Relaxed structures: P6/mmm YGa2(0001) on Fm-3m TiN(100)

3 cells of YGa2(0001) on 5 of TiN(100), with [11-20] along [001]; the film is strained by +1.7% and −2.2% in the plane and +0.5% along its normal. The learned potential PET-MAD placed the film on the substrate, for up to three pairs of terminations. DFT then relaxed up to 6 Å on each side of the interface, with the rest of the substrate held and the rest of the film rigid, and the same atoms of each slab alone.

The interface (18 Ga, 30 N, 30 Ti and 9 Y atoms), relaxed in r2SCAN+rVV10:
87
Lattice="2.9929 2.9929 0 -8.9787 5.9858 0 0 0 38.4" pbc="T T F"
N -2.991 2.993 7.66
N 0.001 2.993 7.66
N -8.977 5.985 7.66
N -5.984 5.985 7.66
N -2.992 5.985 7.66
Ti -1.496 1.494 7.842
Ti -4.489 4.487 7.842
Ti -1.496 4.487 7.842
Ti -7.482 7.48 7.842
Ti -4.489 7.48 7.842
N -1.497 1.495 9.823
Ti -2.995 2.991 9.843
Ti -0.002 2.991 9.843
Ti 2.991 2.991 9.843
N -4.49 4.488 9.823
N -1.497 4.488 9.823
Ti -5.988 5.984 9.843
Ti -2.995 5.984 9.843
N -7.482 7.48 9.823
N -4.49 7.48 9.823
Ti -1.499 1.496 11.923
Ti 1.494 1.496 11.923
Ti -4.492 4.489 11.923
Ti -1.499 4.489 11.923
Ti -4.492 7.482 11.923
N -2.993 2.992 11.953
N 0 2.992 11.953
N 2.992 2.992 11.953
N -5.986 5.984 11.953
N -2.993 5.984 11.953
N -1.504 1.501 14.04
N 1.492 1.499 14
N -4.486 4.483 14.043
N -4.489 7.479 14.005
Ti -2.996 2.992 14.095
Ti -0.009 3 14.079
Ti 2.99 2.994 14.052
N -1.499 4.489 14.059
Ti -5.985 5.983 14.057
Ti -2.989 5.979 14.084
N -0.003 0.003 16.106
Ti 1.477 1.516 16.077
N -5.985 5.983 16.117
Ti -4.469 7.46 16.084
Ti -1.512 1.508 16.182
N -2.996 2.993 16.237
N -0.007 2.998 16.189
Ti -4.482 4.479 16.193
Ti -1.5 4.489 16.214
N -2.991 5.979 16.195
Ti -5.93 8.929 18.04
Ti -6.052 6.05 18.062
Ti 0.033 2.956 18.195
Ti -3.027 6.015 18.202
Ti -2.994 2.987 18.273
N -7.479 7.48 18.3
N -4.499 7.494 18.329
N -1.44 1.437 18.405
N -4.549 4.544 18.406
N -1.498 4.485 18.452
Y -0.825 0.791 20.7
Y -5.111 5.096 20.704
Y -1.477 4.453 20.843
Ga -7.09 7.065 22.292
Ga -3.143 6.114 22.751
Ga -4.846 7.812 22.803
Ga -2.146 2.122 22.861
Ga 0.206 2.762 22.882
Ga -3.813 3.792 22.992
Y -0.455 0.431 24.834
Y -5.52 5.495 24.832
Y -1.481 4.453 24.886
Ga -2.141 2.12 26.881
Ga 0.168 2.804 26.869
Ga -3.823 3.801 26.869
Ga -3.139 6.111 26.881
Ga -7.13 7.108 26.881
Ga -4.82 7.792 26.869
Y -0.487 0.465 28.924
Y -1.485 4.455 28.924
Y -5.475 5.453 28.924
Ga -2.145 2.117 30.759
Ga 0.165 2.799 30.756
Ga -3.825 3.797 30.756
Ga -3.143 6.107 30.759
Ga -7.134 7.105 30.759
Ga -4.823 7.787 30.756

The strained slab of P6/mmm YGa2(0001) alone (18 Ga and 9 Y atoms), relaxed in r2SCAN+rVV10:
27
Lattice="2.9929 2.9929 0 -8.9787 5.9858 0 0 0 23.04" pbc="T T F"
Y -0.497 0.474 6.589
Y -1.496 4.466 6.589
Y -5.488 5.466 6.589
Ga 0.159 2.809 8.438
Ga -3.832 3.807 8.437
Ga -4.83 7.798 8.441
Ga -2.15 2.127 8.508
Ga -3.147 6.118 8.508
Ga -7.139 7.116 8.509
Y -0.495 0.471 10.572
Y -1.492 4.461 10.571
Y -5.483 5.459 10.571
Ga -2.146 2.125 12.578
Ga 0.163 2.808 12.566
Ga -3.828 3.806 12.566
Ga -3.144 6.115 12.578
Ga -7.135 7.113 12.578
Ga -4.825 7.796 12.566
Y -0.492 0.47 14.621
Y -1.49 4.46 14.621
Y -5.481 5.458 14.621
Ga -2.15 2.121 16.456
Ga 0.16 2.804 16.453
Ga -3.83 3.801 16.453
Ga -3.148 6.112 16.456
Ga -7.139 7.11 16.456
Ga -4.828 7.792 16.453

The interface (18 Ga, 30 N, 30 Ti and 9 Y atoms), relaxed in r2SCAN+rVV10:
87
Lattice="2.9929 2.9929 0 -8.9787 5.9858 0 0 0 38.4" pbc="T T F"
N -2.991 2.993 7.543
N 0.001 2.993 7.543
N -8.977 5.985 7.543
N -5.984 5.985 7.543
N -2.992 5.985 7.543
Ti -1.496 1.494 7.725
Ti -4.489 4.487 7.725
Ti -1.496 4.487 7.725
Ti -7.482 7.48 7.725
Ti -4.489 7.48 7.725
N -1.497 1.495 9.706
Ti -2.995 2.991 9.726
Ti -0.002 2.991 9.726
Ti 2.991 2.991 9.726
N -4.49 4.488 9.706
N -1.497 4.488 9.706
Ti -5.988 5.984 9.726
Ti -2.995 5.984 9.726
N -7.482 7.48 9.706
N -4.49 7.48 9.706
Ti -1.499 1.496 11.806
Ti 1.494 1.496 11.806
N -2.993 2.992 11.836
N 0 2.992 11.836
N 2.992 2.992 11.836
Ti -4.492 4.489 11.806
Ti -1.499 4.489 11.806
N -5.986 5.984 11.836
N -2.993 5.984 11.836
Ti -4.492 7.482 11.806
N -1.498 1.494 13.919
N 1.493 1.497 13.914
N -4.491 4.49 13.919
N -1.498 4.489 13.917
Ti -5.989 5.986 13.946
N -4.49 7.48 13.914
Ti -5.986 8.976 13.946
Ti -2.994 2.992 13.963
Ti -0.003 2.993 13.953
Ti -2.993 5.984 13.953
Ti -1.483 1.479 16.043
Ti -4.506 4.505 16.043
Ti -1.498 4.488 16.043
Ti -7.479 7.476 16.041
Ti -4.497 7.487 16.04
N -2.995 2.992 16.078
N 0 2.99 16.077
N -5.99 5.988 16.081
N -2.996 5.987 16.077
N -5.985 8.975 16.08
N 1.481 1.507 18.128
Ti -2.995 2.992 18.09
Ti 0.001 2.986 18.129
N -1.498 4.489 18.124
Ti -2.998 5.991 18.128
N -4.477 7.47 18.128
N -1.503 1.498 18.167
N -4.486 4.486 18.168
Ti -6.004 6.001 18.163
Ti -5.971 8.962 18.163
Ga -1.329 1.329 20.516
Ga -4.658 4.65 20.519
Ga -0.625 3.615 20.985
Ga -2.368 5.355 20.986
Ga -6.327 6.321 20.965
Ga -5.646 8.636 20.964
Y -2.991 2.987 22.683
Y 1.027 1.972 22.848
Y -4.023 7.002 22.847
Ga -1.344 1.342 24.87
Ga -0.656 3.647 24.893
Ga -4.642 4.634 24.897
Ga -2.337 5.323 24.861
Ga -6.325 6.32 24.904
Ga -5.646 8.635 24.923
Y 0.999 1.989 26.918
Y -2.992 2.987 26.918
Y -3.99 6.978 26.918
Ga -1.34 1.335 28.977
Ga -0.656 3.644 28.98
Ga -4.647 4.642 28.98
Ga -2.338 5.325 28.977
Ga -6.329 6.323 28.977
Ga -5.644 8.632 28.98
Y 0.993 1.989 30.89
Y -2.998 2.986 30.89
Y -3.996 6.977 30.89

The strained slab of P6/mmm YGa2(0001) alone (18 Ga and 9 Y atoms), relaxed in r2SCAN+rVV10:
27
Lattice="2.9929 2.9929 0 -8.9787 5.9858 0 0 0 23.04" pbc="T T F"
Ga -1.334 1.329 6.603
Ga -0.653 3.644 6.603
Ga -4.643 4.642 6.603
Ga -2.332 5.319 6.603
Ga -6.322 6.317 6.603
Ga -5.641 8.633 6.603
Y 1.002 1.988 8.382
Y -2.989 2.986 8.382
Y -3.986 6.976 8.382
Ga -1.336 1.333 10.492
Ga -0.649 3.641 10.492
Ga -4.64 4.639 10.492
Ga -2.334 5.324 10.492
Ga -6.324 6.321 10.492
Ga -5.637 8.629 10.492
Y 1.003 1.989 12.484
Y -2.988 2.986 12.484
Y -3.985 6.977 12.484
Ga -1.336 1.334 14.543
Ga -0.652 3.643 14.547
Ga -4.643 4.641 14.547
Ga -2.334 5.325 14.543
Ga -6.324 6.322 14.543
Ga -5.64 8.632 14.547
Y 0.997 1.988 16.457
Y -2.994 2.986 16.457
Y -3.991 6.976 16.457
